Relaxed point defects in LaGaTe2 (Cmcm)

Each is one defect in a periodic cell, named by the atoms that it adds and removes. Nearby atoms may have rearranged, and its site needn't be the most stable one. Unless it was free, the lattice is the bulk crystal's, which may come from another functional.

One Ga vacancy (Ga11La12Te24), relaxed in r2SCAN:
47
Lattice="9.0281 0 4.4554 9.0281 0 -8.9109 20.3133 13.2691 -13.3663" pbc="T T T"
Te 27.113 11.135 -18.989
Ga 33.856 12.862 -18.933
Ga 29.347 12.593 -18.61
La 22.562 8.723 -16.698
Te 20.311 7.868 -14.489
Te 24.829 7.914 -14.475
Te 27.086 11.13 -14.475
Te 31.598 11.133 -14.489
Ga 29.342 12.666 -14.479
Ga 33.86 12.813 -14.519
Te 22.539 11.148 -14.428
Ga 24.83 12.816 -14.438
Te 18.048 5.339 -12.282
La 18.063 8.668 -12.266
La 22.561 8.683 -12.258
La 27.091 8.714 -12.248
Ga 29.326 12.605 -10.338
Te 22.56 11.149 -10.068
La 15.81 4.601 -10.022
La 20.301 4.581 -10.024
Te 15.801 7.947 -10.024
Te 20.309 7.901 -10.023
Te 24.82 7.901 -10.031
Te 27.092 11.145 -9.978
Te 11.236 2.087 -7.802
Te 15.789 2.175 -7.826
Te 13.572 5.395 -7.788
Te 18.064 5.362 -7.769
Te 22.573 5.353 -7.798
La 18.065 8.707 -7.789
La 22.563 8.71 -7.802
La 11.294 4.481 -5.622
Te 20.319 7.878 -5.564
La 15.794 4.495 -5.523
La 20.335 4.485 -5.519
Te 13.516 5.371 -3.353
Ga 4.515 0.418 -3.341
Ga 13.627 0.584 -3.346
Te 15.854 2.089 -3.346
Te 6.742 2.152 -3.313
Te 11.295 2.163 -3.316
Te 18.055 5.373 -3.343
Ga 9.023 0.709 -3.21
La 15.78 4.481 -1.167
Ga 9.025 0.711 0.985
Ga 4.436 0.584 1.122
Te 11.311 2.146 1.092
